Relaxed structures from a DFT study of interstitial H in amorphous In-Ga oxide (In:Ga = 3:1)

They can include metastable forms and reference structures, such as a clean host or a free molecule. Learned potentials proposed many of the starting structures, and made any amorphous part.

A periodic cell (Ga18HIn54O108, charge -1), relaxed in r2SCAN:
181
Lattice="13.2457 0 0 0 13.2457 0 0 0 13.2457" pbc="T T T"
O 8.075 6.905 0.038
In 3.606 8.264 0.038
O 9.99 4.937 0.142
O 1.858 11.322 0.234
In 13.035 11.319 0.299
O 3.497 0.209 0.417
O 6.542 1.176 0.351
Ga 7.132 8.443 0.443
In 12.045 4.974 0.597
In 12.876 1.682 0.684
O 11.409 10.007 0.751
O 3.458 6.156 0.926
O 6.459 3.764 1.003
O 3.596 3.271 1.138
In 8.081 5.158 1.128
O 11.842 13.118 1.109
In 9.717 0.382 1.289
O 9.056 2.417 1.435
O 0.973 5.137 1.483
In 5.298 13.113 1.614
In 12.205 8.188 1.729
O 1.014 8.483 1.895
In 9.289 10.143 1.864
O 8.527 12.097 1.919
In 2.152 12.52 1.917
O 1.145 1.147 2.005
Ga 7.225 2.304 1.972
O 12.201 3.32 1.986
O 3.906 8.78 2.017
In 4.781 4.882 2.084
O 7.364 9.032 2.152
O 11.772 6.201 2.318
O 6.575 5.995 2.482
O 0.296 11.476 2.499
In 2.063 6.811 2.571
In 2.842 2.241 2.751
O 10.297 8.421 2.797
O 5.637 11.5 2.938
O 6.624 0.871 3.014
O 9.346 4.945 2.97
O 3.658 0.373 3.083
Ga 4.466 10.126 3.07
In 10.386 3.028 3.228
Ga 0.186 4.365 3.152
In 11.987 12.652 3.267
O 10.439 0.889 3.373
Ga 10.287 6.534 3.425
O 2.903 11.107 3.493
O 10.643 11.058 3.503
O 7.212 3.267 3.692
O 4.37 3.389 3.708
O 3.634 5.934 3.66
In 1.111 9.886 3.667
In 7.447 12.218 3.759
O 1.571 3.291 3.968
O 0.824 5.868 4.059
In 7.036 8.454 4.069
O 12.621 8.683 4.081
In 7.51 5.253 4.22
Ga 10.99 9.464 4.296
O 12.305 3.508 4.428
O 8.654 7.133 4.375
O 7.916 10.306 4.61
In 5.711 2.179 4.735
O 5.101 9.288 4.671
O 2.084 8.4 4.826
In 3.435 12.646 4.994
O 12.597 0.27 5.066
In 3.968 7.433 5.096
In 3.011 4.358 5.198
O 11.093 6.287 5.175
O 9.825 2.942 5.309
O 6.053 6.815 5.255
O 5.387 0.158 5.366
In 0.465 2.069 5.431
In 0.03 7.074 5.481
O 0.863 10.929 5.608
O 8.456 12.914 5.554
O 2.279 0.96 5.724
In 10.402 0.886 5.863
O 10.295 9.231 5.949
In 11.5 4.277 6.114
O 8.101 5.301 6.295
O 2.843 6.074 6.333
In 9.532 7.263 6.312
O 4.373 3.197 6.405
In 8.909 10.851 6.368
O 6.817 2.373 6.6
O 3.473 11.207 6.574
In 1.97 9.519 6.736
In 6.811 0.162 6.83
O 1.585 3.396 6.772
In 5.219 10.03 6.788
O 10.896 12.232 6.803
In 13.144 12.312 6.772
O 12.09 2.144 6.879
Ga 6.763 6.451 6.955
O 0.216 8.421 7.028
In 8.659 3.345 7.067
O 12.953 5.557 7.089
O 3.906 8.426 7.097
O 6.838 11.176 7.275
O 7.704 7.971 7.38
In 2.971 1.91 7.578
Ga 5.785 3.614 7.725
O 9.453 1.491 7.777
O 10.42 4.294 7.887
O 5.501 5.513 7.854
Ga 0.978 4.557 8.075
In 3.672 6.539 8.17
O 10.383 7.398 8.22
O 1.294 13.118 8.157
O 4.242 0.403 8.337
O 9.39 10.424 8.386
In 12.084 8.753 8.455
O 12.587 11.17 8.589
Ga 10.751 11.635 8.592
In 3.093 11.969 8.596
O 6.897 0.176 8.834
In 11.246 2.384 8.809
O 7.488 3.849 8.752
O 4.826 2.805 9.023
In 11.515 5.723 9.04
O 2.077 9.866 9.028
O 4.715 10.488 8.979
O 2.399 5.194 9.088
O 12.874 4.088 9.309
In 8.696 8.389 9.279
O 2.053 2.388 9.528
In 6.534 11.421 9.534
O 12.851 7.188 9.677
O 10.347 13.019 9.72
In 8.562 0.978 9.816
H 11.365 9.572 9.797
Ga 5.23 1.116 9.86
O 4.359 7.572 9.866
Ga 3.681 9.275 9.966
Ga 8.415 4.62 10.142
In 0.986 0.675 10.185
O 7.763 6.537 10.175
O 12.394 1.564 10.294
O 9.64 2.719 10.25
In 3.518 3.85 10.328
O 7.436 9.709 10.343
In 0.563 10.841 10.325
O 10.136 5.324 10.547
O 2.21 12.21 10.585
O 5.103 12.672 10.787
O 6.832 1.492 10.982
In 5.912 6.713 11.08
O 9.842 8.522 11.124
In 0.202 3.405 11.201
O 7.84 12.243 11.203
O 4.362 2.11 11.439
O 5.125 4.834 11.352
Ga 11.02 12.87 11.436
In 0.143 7.396 11.618
Ga 8.564 10.559 11.588
O 12.789 12.33 11.612
O 3.493 9.744 11.717
O 10.359 11.08 11.692
O 13.057 9.552 11.775
O 7.966 4.075 11.904
O 2.213 3.998 11.991
In 9.732 6.665 12.072
Ga 11.164 9.409 12.149
In 6.127 3.091 12.226
O 0.018 5.364 12.19
In 3.624 11.801 12.241
Ga 6.479 13.118 12.158
O 0.995 1.581 12.264
In 9.815 2.991 12.34
O 2.044 7.185 12.34
O 9.976 0.784 12.464
O 11.9 3.059 12.652
O 5.636 7.993 12.714
In 2.904 2.062 12.878
O 11.607 7.555 12.91
Ga 1.997 5.444 13.122
O 8.392 9.746 13.203
O 5.583 11.81 13.212

A periodic cell (Ga18HIn54O108, charge -1), relaxed in HSE06:
181
Lattice="13.2457 0 0 0 13.2457 0 0 0 13.2457" pbc="T T T"
In 3.618 8.259 0.041
O 9.999 4.901 0.126
O 8.122 6.885 0.071
O 1.829 11.352 0.238
O 6.531 1.164 0.342
In 13.018 11.347 0.325
O 3.491 0.216 0.419
Ga 7.141 8.4 0.457
In 12.044 4.951 0.616
In 12.89 1.679 0.674
O 11.432 10.002 0.73
O 3.448 6.154 0.935
O 6.479 3.746 0.986
O 3.596 3.271 1.141
In 8.093 5.128 1.125
O 11.854 13.142 1.153
In 9.737 0.385 1.323
O 9.059 2.391 1.488
O 0.977 5.116 1.498
In 5.288 13.12 1.611
In 12.201 8.193 1.719
O 0.999 8.466 1.931
In 9.28 10.131 1.861
O 8.559 12.091 1.932
In 2.147 12.53 1.921
O 1.17 1.167 1.973
Ga 7.225 2.296 1.981
O 12.203 3.311 1.996
O 3.913 8.829 1.987
In 4.774 4.881 2.083
O 7.374 9.002 2.161
O 11.748 6.22 2.286
O 6.574 5.952 2.469
O 0.304 11.486 2.519
In 2.038 6.786 2.571
In 2.849 2.247 2.749
O 10.304 8.432 2.791
O 5.635 11.518 2.942
O 6.617 0.864 3.01
O 9.353 4.94 2.963
O 3.642 0.379 3.084
Ga 4.459 10.146 3.072
In 10.397 3.018 3.24
Ga 0.202 4.339 3.167
In 11.998 12.649 3.3
O 10.457 0.883 3.421
Ga 10.286 6.536 3.418
O 2.896 11.124 3.506
O 10.665 11.055 3.483
O 7.197 3.269 3.694
O 4.368 3.394 3.71
O 3.624 5.947 3.653
In 1.108 9.887 3.681
In 7.452 12.22 3.742
O 1.588 3.282 3.984
O 0.8 5.868 4.059
In 7.039 8.467 4.082
O 12.618 8.688 4.102
In 7.521 5.253 4.201
Ga 10.99 9.471 4.291
O 12.32 3.493 4.438
O 8.655 7.132 4.369
O 7.908 10.314 4.596
In 5.715 2.203 4.75
O 5.094 9.298 4.666
O 2.085 8.411 4.837
In 3.436 12.669 4.997
O 12.642 0.267 5.077
In 3.965 7.446 5.084
In 3.028 4.362 5.197
O 11.088 6.285 5.168
O 6.057 6.845 5.244
O 9.841 2.943 5.311
O 5.363 0.205 5.391
In 0.486 2.067 5.461
In 0.014 7.078 5.479
O 0.834 10.902 5.631
O 8.442 12.896 5.554
O 2.297 0.969 5.757
In 10.416 0.895 5.864
O 10.263 9.242 5.925
In 11.519 4.274 6.111
O 8.086 5.28 6.264
O 2.895 6.072 6.32
In 9.544 7.275 6.3
O 4.4 3.218 6.403
In 8.869 10.843 6.361
O 6.832 2.375 6.61
O 3.449 11.226 6.573
In 1.955 9.513 6.743
In 6.811 0.16 6.819
O 1.608 3.408 6.775
In 5.174 10.051 6.782
O 10.917 12.265 6.809
In 13.134 12.293 6.785
O 12.099 2.153 6.877
Ga 6.776 6.449 6.928
O 0.221 8.396 7.046
In 8.674 3.349 7.06
O 12.964 5.548 7.075
O 3.891 8.44 7.094
O 6.799 11.168 7.254
O 7.741 7.939 7.38
In 3.022 1.943 7.567
Ga 5.812 3.625 7.735
O 9.466 1.499 7.765
O 5.521 5.526 7.847
O 10.441 4.283 7.875
Ga 0.991 4.565 8.077
In 3.694 6.543 8.155
O 10.389 7.383 8.205
O 1.27 13.079 8.17
O 4.22 0.41 8.366
O 9.36 10.452 8.358
In 12.099 8.723 8.475
O 12.562 11.167 8.61
Ga 10.734 11.641 8.582
In 3.076 11.976 8.596
O 7.515 3.868 8.743
O 6.912 0.151 8.817
In 11.257 2.378 8.799
O 4.846 2.81 9.023
In 11.501 5.71 9.039
O 2.068 9.892 9.036
O 4.699 10.506 8.984
O 2.431 5.199 9.068
O 12.896 4.12 9.323
In 8.71 8.382 9.276
O 2.096 2.397 9.494
In 6.526 11.419 9.53
O 12.829 7.162 9.695
H 11.277 9.561 9.73
O 10.327 13.009 9.737
In 8.556 0.988 9.784
Ga 5.218 1.115 9.871
O 4.338 7.589 9.857
Ga 3.663 9.295 9.968
Ga 8.37 4.68 10.148
In 1.022 0.714 10.151
O 9.679 2.672 10.243
O 7.719 6.551 10.173
O 12.45 1.601 10.254
In 3.528 3.853 10.324
O 7.441 9.705 10.313
In 0.54 10.888 10.328
O 10.102 5.341 10.533
O 2.19 12.23 10.595
O 5.094 12.674 10.793
O 6.831 1.48 10.962
In 5.872 6.719 11.061
O 9.833 8.495 11.127
In 0.2 3.416 11.208
O 7.809 12.215 11.216
O 5.143 4.826 11.329
O 4.366 2.123 11.444
Ga 10.964 12.825 11.459
In 0.148 7.388 11.619
Ga 8.53 10.534 11.596
O 13.038 9.53 11.698
O 3.511 9.747 11.728
O 10.321 11.047 11.692
O 12.736 12.317 11.652
O 7.979 4.042 11.881
O 2.217 4.011 11.979
In 9.762 6.655 12.093
Ga 11.17 9.401 12.127
In 6.143 3.078 12.215
O 0.018 5.363 12.223
In 3.608 11.804 12.25
Ga 6.464 13.107 12.158
O 1.011 1.603 12.252
In 9.837 2.976 12.301
O 2.033 7.192 12.368
O 9.986 0.776 12.504
O 11.911 3.047 12.656
O 5.645 7.949 12.725
In 2.911 2.069 12.88
O 11.616 7.562 12.9
Ga 1.989 5.442 13.128
O 8.37 9.728 13.213
O 5.551 11.818 13.219

A periodic cell (Ga18HIn54O108, charge -1), relaxed in r2SCAN:
181
Lattice="13.2457 0 0 0 13.2457 0 0 0 13.2457" pbc="T T T"
O 8.166 6.941 0.04
In 3.649 8.255 0.034
O 5.596 11.829 0.006
O 10.037 4.977 0.106
O 1.894 11.338 0.255
In 13.07 11.342 0.266
O 6.546 1.188 0.374
Ga 7.163 8.434 0.442
O 3.524 0.249 0.47
In 12.084 4.994 0.592
In 12.874 1.693 0.669
O 11.421 10.041 0.747
O 3.447 6.163 0.893
O 6.469 3.78 0.985
O 3.627 3.287 1.093
In 8.117 5.163 1.077
O 11.85 13.126 1.077
In 9.722 0.421 1.271
O 9.047 2.461 1.429
O 0.993 5.085 1.461
In 12.208 8.21 1.668
In 5.303 13.129 1.659
In 9.35 10.151 1.824
O 1.016 8.456 1.871
O 8.57 12.1 1.883
In 2.161 12.54 1.932
O 1.143 1.164 1.988
Ga 7.224 2.324 1.975
O 12.197 3.323 1.985
In 4.804 4.899 2.044
O 3.986 8.78 1.998
O 7.409 9.06 2.139
O 11.805 6.234 2.292
O 6.603 6.013 2.424
O 0.302 11.491 2.486
In 2.06 6.777 2.551
In 2.861 2.254 2.692
O 10.353 8.437 2.795
O 9.374 4.951 2.95
O 6.644 0.88 3.044
Ga 4.535 10.136 3.044
O 5.696 11.525 2.956
O 3.605 0.39 3.177
In 10.384 3.027 3.231
Ga 0.212 4.276 3.153
In 11.977 12.664 3.235
O 10.439 0.898 3.311
Ga 10.323 6.538 3.404
O 2.965 11.099 3.418
O 10.656 11.066 3.53
O 3.657 5.922 3.613
In 1.176 9.875 3.58
O 7.202 3.288 3.687
O 4.372 3.394 3.67
In 7.53 12.222 3.728
O 1.581 3.19 3.996
O 0.868 5.781 4.045
In 7.078 8.483 4.054
In 7.521 5.276 4.176
O 12.687 8.72 4.173
O 8.677 7.14 4.332
Ga 11.027 9.461 4.298
O 12.32 3.455 4.442
O 7.924 10.334 4.626
In 5.695 2.188 4.728
O 2.153 8.37 4.709
O 5.147 9.296 4.657
In 4.026 7.424 5.035
O 12.498 0.21 5.115
In 2.999 4.368 5.15
In 3.309 12.599 5.054
O 11.117 6.291 5.153
O 6.089 6.801 5.208
O 9.832 2.928 5.314
O 5.256 0.23 5.451
In 0.444 2.013 5.5
In 0.145 7.049 5.455
O 1.158 11.046 5.454
O 8.48 12.937 5.564
In 10.414 0.892 5.949
O 10.249 9.222 5.913
O 2.102 0.776 6.032
In 11.504 4.293 6.095
O 8.121 5.33 6.272
O 2.869 6.083 6.279
In 9.526 7.249 6.282
O 4.376 3.221 6.369
In 8.916 10.862 6.379
O 6.824 2.399 6.59
In 2.078 9.511 6.642
O 3.539 11.184 6.629
In 13.039 12.048 6.662
In 6.787 0.168 6.803
O 1.595 3.407 6.754
In 5.285 10.014 6.803
O 12.078 2.182 6.91
Ga 6.759 6.459 6.929
H 12.426 10.261 6.922
O 3.98 8.404 7.044
O 10.856 12.248 6.988
In 8.661 3.385 7.054
O 12.952 5.564 7.07
O 0.576 8.188 7.109
O 6.852 11.221 7.276
O 7.692 7.979 7.36
In 3.043 1.989 7.584
Ga 5.803 3.631 7.716
O 9.444 1.548 7.81
O 5.497 5.52 7.826
O 10.42 4.364 7.873
Ga 0.973 4.561 8.049
In 3.657 6.554 8.13
O 10.431 7.508 8.159
In 12.141 8.826 8.166
O 4.097 0.381 8.432
O 9.279 10.403 8.406
O 0.844 12.44 8.483
In 3.041 11.898 8.641
Ga 10.62 11.601 8.747
O 6.842 0.222 8.823
In 11.234 2.469 8.828
O 7.489 3.876 8.754
O 4.804 2.787 8.973
In 11.536 5.831 9.008
O 4.749 10.467 8.995
O 2.411 5.18 9.051
O 2.119 9.853 9.069
O 12.875 4.184 9.316
In 8.684 8.425 9.261
O 11.969 10.52 9.381
O 2.007 2.335 9.492
In 6.537 11.441 9.549
O 12.71 7.431 9.678
In 8.529 1.045 9.803
O 4.362 7.555 9.845
O 10.299 13.078 9.771
Ga 5.2 1.097 9.87
Ga 3.711 9.266 9.994
Ga 8.449 4.644 10.139
O 7.788 6.571 10.159
In 0.942 0.645 10.257
O 12.399 1.648 10.287
O 9.62 2.793 10.256
In 3.516 3.848 10.303
In 0.577 10.9 10.277
O 7.425 9.72 10.38
O 10.162 5.391 10.512
O 2.261 12.248 10.665
O 5.128 12.675 10.822
O 6.826 1.516 10.992
In 5.924 6.712 11.042
O 9.955 8.593 11.012
In 0.21 3.441 11.182
O 7.838 12.27 11.209
O 5.134 4.83 11.307
O 4.358 2.123 11.41
Ga 11.012 12.913 11.468
In 0.168 7.484 11.583
Ga 8.559 10.59 11.6
O 12.8 12.421 11.611
O 3.576 9.745 11.745
O 13.104 9.639 11.829
O 10.338 11.151 11.766
O 7.972 4.128 11.911
O 2.213 4.012 11.954
In 9.787 6.744 12.031
Ga 11.206 9.49 12.098
In 6.134 3.116 12.215
O 0.046 5.434 12.167
Ga 6.486 13.133 12.185
O 1.003 1.608 12.267
In 9.836 3.041 12.345
O 2.068 7.218 12.293
In 3.652 11.803 12.277
O 9.982 0.857 12.471
O 11.932 3.102 12.648
O 5.678 7.939 12.718
In 2.913 2.068 12.856
O 11.628 7.612 12.873
Ga 1.98 5.473 13.072
O 8.431 9.722 13.183

A periodic cell (Ga18HIn54O108, charge -1), relaxed in HSE06:
181
Lattice="13.2457 0 0 0 13.2457 0 0 0 13.2457" pbc="T T T"
In 3.662 8.249 0.034
O 5.561 11.839 0.003
O 10.041 4.948 0.089
O 8.198 6.92 0.059
O 1.869 11.369 0.258
In 13.056 11.354 0.277
O 6.532 1.178 0.365
O 3.512 0.257 0.473
Ga 7.175 8.4 0.451
In 12.079 4.971 0.607
In 12.888 1.689 0.671
O 11.427 10.04 0.733
O 3.44 6.166 0.904
O 6.476 3.765 0.963
O 3.607 3.29 1.11
In 8.123 5.136 1.069
O 11.868 13.134 1.095
In 9.74 0.421 1.292
O 9.045 2.442 1.452
O 0.993 5.085 1.478
In 12.198 8.208 1.649
In 5.293 13.133 1.649
In 9.35 10.145 1.814
O 0.989 8.445 1.909
O 8.597 12.096 1.9
In 2.153 12.549 1.939
O 1.157 1.177 1.981
Ga 7.221 2.317 1.97
O 12.205 3.321 1.997
In 4.794 4.894 2.045
O 3.978 8.827 1.971
O 7.431 9.029 2.145
O 11.78 6.247 2.263
O 6.6 5.972 2.408
O 0.306 11.498 2.501
In 2.041 6.768 2.558
In 2.86 2.257 2.705
O 10.364 8.444 2.786
O 9.38 4.942 2.941
O 5.687 11.536 2.945
O 6.638 0.876 3.033
Ga 4.516 10.154 3.051
O 3.6 0.397 3.172
In 10.394 3.018 3.237
Ga 0.223 4.271 3.168
O 10.467 0.901 3.307
In 11.985 12.662 3.253
Ga 10.319 6.539 3.397
O 2.95 11.12 3.445
O 10.676 11.063 3.509
O 3.648 5.928 3.608
In 1.162 9.876 3.597
O 7.189 3.29 3.68
O 4.373 3.393 3.679
In 7.521 12.225 3.715
O 1.594 3.2 4.012
O 0.84 5.799 4.046
In 7.086 8.498 4.063
In 7.531 5.277 4.153
O 12.682 8.723 4.208
O 8.678 7.138 4.324
Ga 11.027 9.466 4.289
O 12.332 3.448 4.451
O 7.893 10.351 4.622
In 5.708 2.2 4.734
O 2.168 8.382 4.707
O 5.143 9.303 4.651
In 4.031 7.43 5.025
O 12.512 0.211 5.13
O 11.109 6.284 5.149
In 3.335 12.63 5.053
In 3.024 4.361 5.16
O 6.1 6.828 5.197
O 9.85 2.909 5.315
O 5.271 0.248 5.455
In 0.455 2.016 5.518
In 0.117 7.053 5.458
O 1.106 11.005 5.482
O 8.481 12.919 5.569
O 10.195 9.231 5.87
O 2.126 0.796 6.018
In 10.438 0.896 5.972
In 11.518 4.289 6.095
O 8.117 5.304 6.234
O 2.927 6.074 6.269
In 9.542 7.26 6.271
O 4.39 3.212 6.375
In 8.883 10.851 6.374
O 6.837 2.396 6.594
In 2.067 9.499 6.63
O 3.508 11.203 6.622
In 13.027 12.034 6.678
In 6.801 0.164 6.798
O 1.608 3.407 6.764
In 5.241 10.041 6.795
O 12.089 2.193 6.917
Ga 6.779 6.442 6.902
H 12.37 10.23 6.933
In 8.673 3.385 7.044
O 3.97 8.419 7.04
O 10.883 12.273 7.006
O 12.959 5.553 7.064
O 0.583 8.173 7.111
O 6.825 11.208 7.269
O 7.741 7.928 7.367
In 3.056 1.993 7.584
Ga 5.817 3.627 7.722
O 9.458 1.56 7.81
O 5.516 5.519 7.808
O 10.436 4.361 7.863
Ga 0.984 4.566 8.055
In 3.685 6.554 8.12
O 10.463 7.516 8.14
In 12.173 8.82 8.196
O 4.079 0.381 8.444
O 9.285 10.4 8.377
O 0.84 12.45 8.481
In 3.018 11.904 8.641
O 7.513 3.89 8.739
Ga 10.616 11.598 8.742
O 6.855 0.204 8.811
In 11.241 2.481 8.826
O 4.817 2.787 8.978
O 2.444 5.178 9.03
In 11.536 5.833 9.002
O 4.729 10.486 8.995
O 2.106 9.875 9.087
O 12.896 4.217 9.334
In 8.699 8.42 9.257
O 11.972 10.53 9.383
O 2.032 2.334 9.484
In 6.519 11.444 9.55
O 12.712 7.417 9.694
In 8.525 1.056 9.783
O 4.353 7.57 9.835
O 10.27 13.059 9.786
Ga 5.19 1.096 9.872
Ga 3.696 9.281 9.996
Ga 8.43 4.674 10.139
O 7.761 6.577 10.164
In 0.955 0.668 10.251
O 12.434 1.681 10.259
O 9.642 2.77 10.254
In 3.517 3.845 10.302
O 7.437 9.728 10.346
In 0.562 10.925 10.291
O 10.143 5.412 10.49
O 2.241 12.261 10.669
O 5.115 12.681 10.821
O 6.822 1.51 10.972
In 5.9 6.714 11.028
O 9.95 8.57 11.011
In 0.208 3.453 11.195
O 7.806 12.251 11.223
O 5.144 4.825 11.283
O 4.361 2.136 11.42
Ga 10.975 12.881 11.482
In 0.169 7.48 11.591
Ga 8.531 10.58 11.606
O 12.768 12.421 11.627
O 13.097 9.635 11.813
O 3.588 9.745 11.753
O 10.31 11.127 11.764
O 2.213 4.027 11.95
O 7.984 4.103 11.893
In 9.802 6.733 12.038
Ga 11.206 9.485 12.082
In 6.146 3.113 12.196
O 0.04 5.434 12.198
Ga 6.466 13.129 12.182
O 1.014 1.626 12.266
In 9.85 3.024 12.325
O 2.055 7.226 12.323
In 3.63 11.806 12.284
O 9.991 0.848 12.498
O 11.94 3.088 12.658
O 5.688 7.909 12.722
In 2.92 2.077 12.863
O 11.627 7.62 12.861
Ga 1.974 5.475 13.086
O 8.413 9.711 13.186

A periodic cell (Ga18HIn54O108, charge -1), relaxed in r2SCAN:
181
Lattice="13.2457 0 0 0 13.2457 0 0 0 13.2457" pbc="T T T"
O 5.593 11.827 0.011
O 10.011 4.997 0.119
In 3.654 8.238 0.137
In 13.073 11.327 0.222
O 1.891 11.308 0.302
O 6.551 1.181 0.368
Ga 7.154 8.415 0.423
O 3.493 0.209 0.491
In 12.073 5.034 0.54
In 12.854 1.729 0.709
O 11.444 10.022 0.705
O 6.479 3.783 1.012
O 3.458 6.131 0.973
O 11.824 13.144 1.049
O 3.663 3.253 1.129
In 8.111 5.161 1.088
In 9.681 0.412 1.238
O 9.041 2.457 1.415
O 0.966 5.12 1.487
In 5.282 13.136 1.644
In 12.198 8.189 1.656
In 9.317 10.146 1.785
O 8.503 12.09 1.836
O 0.999 8.485 1.926
O 1.125 1.192 2.03
Ga 7.227 2.318 1.984
O 12.172 3.365 1.987
In 2.12 12.557 1.967
In 4.804 4.899 2.099
O 3.874 8.778 2.114
O 7.386 9.04 2.109
O 11.781 6.214 2.294
O 6.598 6.038 2.455
O 0.258 11.509 2.474
In 2.045 6.803 2.582
In 2.817 2.311 2.73
O 10.292 8.423 2.74
O 6.626 0.868 3.038
O 9.341 4.953 2.951
O 5.585 11.537 2.986
Ga 4.412 10.158 3.137
O 3.576 0.44 3.199
In 10.37 3.029 3.217
Ga 0.144 4.415 3.16
In 11.921 12.665 3.2
O 10.365 0.888 3.295
Ga 10.287 6.544 3.394
O 10.579 11.067 3.451
In 1.05 9.898 3.615
O 2.844 11.135 3.56
O 7.192 3.279 3.694
O 4.356 3.435 3.716
O 3.607 5.95 3.702
In 7.483 12.189 3.699
O 1.561 3.316 4.008
In 6.962 8.406 3.992
O 0.78 5.913 4.078
O 12.571 8.713 4.075
In 7.515 5.266 4.201
O 8.64 7.154 4.332
Ga 10.932 9.48 4.258
O 12.28 3.547 4.434
O 7.824 10.272 4.559
In 5.681 2.196 4.73
O 5.055 9.274 4.692
O 1.993 8.403 4.874
O 12.518 0.367 4.961
In 3.383 12.7 5.071
O 11.059 6.285 5.152
O 6.038 6.801 5.228
In 3.93 7.411 5.162
O 9.825 2.921 5.307
In 3.008 4.394 5.25
O 5.3 0.232 5.449
In 0.419 2.134 5.425
In 0.011 7.169 5.509
O 0.667 10.876 5.582
O 8.472 12.838 5.565
In 10.415 0.876 5.902
O 10.227 9.252 5.914
O 1.927 0.668 6.076
In 11.48 4.323 6.117
O 8.103 5.319 6.279
In 9.488 7.246 6.282
O 4.316 3.105 6.392
O 2.821 6.076 6.442
In 8.719 10.738 6.35
O 6.809 2.389 6.581
In 1.957 9.6 6.632
O 3.426 11.23 6.588
In 0.009 12.503 6.645
In 6.83 0.175 6.806
O 1.583 3.38 6.783
In 5.149 10.011 6.81
O 12.082 2.164 6.892
Ga 6.721 6.438 6.948
O 11.104 12.313 6.898
In 8.65 3.359 7.051
O 12.976 5.598 7.074
O 3.869 8.428 7.081
O 6.722 11.192 7.265
O 7.677 7.962 7.358
In 2.963 1.949 7.666
Ga 5.771 3.595 7.724
O 5.434 5.455 7.747
O 9.417 1.489 7.767
O 10.413 4.323 7.895
In 12.279 8.635 7.88
Ga 1.021 4.608 8.052
O 10.399 7.458 8.159
In 3.666 6.631 8.339
O 4.035 0.326 8.449
O 9.177 10.508 8.358
O 1.652 10.099 8.625
Ga 10.637 11.604 8.554
O 0.785 12.674 8.563
O 7.483 3.857 8.743
In 2.99 11.832 8.712
O 6.816 0.167 8.819
In 11.249 2.414 8.814
O 11.985 10.423 8.934
O 4.807 2.73 8.997
In 11.534 5.799 9.033
O 2.485 5.083 9.085
O 4.629 10.376 9.056
In 8.699 8.394 9.233
H 2.015 8.714 9.204
O 12.912 4.173 9.282
In 6.49 11.376 9.528
O 2.016 2.31 9.594
O 12.789 7.386 9.558
O 2.517 7.999 9.68
O 10.334 13.023 9.697
In 8.528 0.952 9.796
O 5.075 7.486 9.772
Ga 5.181 1.042 9.873
Ga 8.541 4.527 10.111
In 0.379 10.943 10.12
O 9.603 2.714 10.218
O 8.013 6.474 10.214
Ga 4.082 8.967 10.198
O 12.386 1.675 10.332
In 0.934 0.64 10.359
In 3.562 3.805 10.365
O 7.427 9.675 10.351
O 10.294 5.212 10.588
O 2.192 12.126 10.695
O 5.112 12.608 10.807
O 6.823 1.444 10.986
O 9.956 8.556 10.988
In 0.229 3.454 11.167
In 6.205 6.541 11.249
O 7.838 12.217 11.185
O 4.362 2.051 11.443
O 5.185 4.753 11.403
In 0.297 7.485 11.448
Ga 10.97 12.875 11.427
Ga 8.587 10.538 11.548
O 12.762 12.397 11.566
O 13.079 9.622 11.688
O 10.365 11.087 11.689
O 3.707 9.688 11.824
O 7.995 4.056 11.889
O 2.238 3.998 12.012
In 9.765 6.688 11.96
O 0.08 5.438 12.128
Ga 11.222 9.407 12.088
Ga 6.489 13.087 12.169
O 0.994 1.596 12.329
In 6.165 3.033 12.25
In 9.864 3.034 12.315
In 3.627 11.752 12.281
O 9.943 0.825 12.424
O 2.025 7.237 12.493
O 11.935 3.125 12.652
O 11.654 7.572 12.832
O 5.647 7.896 12.777
In 2.916 2.052 12.894
Ga 1.98 5.461 13.124
O 8.02 6.853 13.12
O 8.447 9.671 13.144
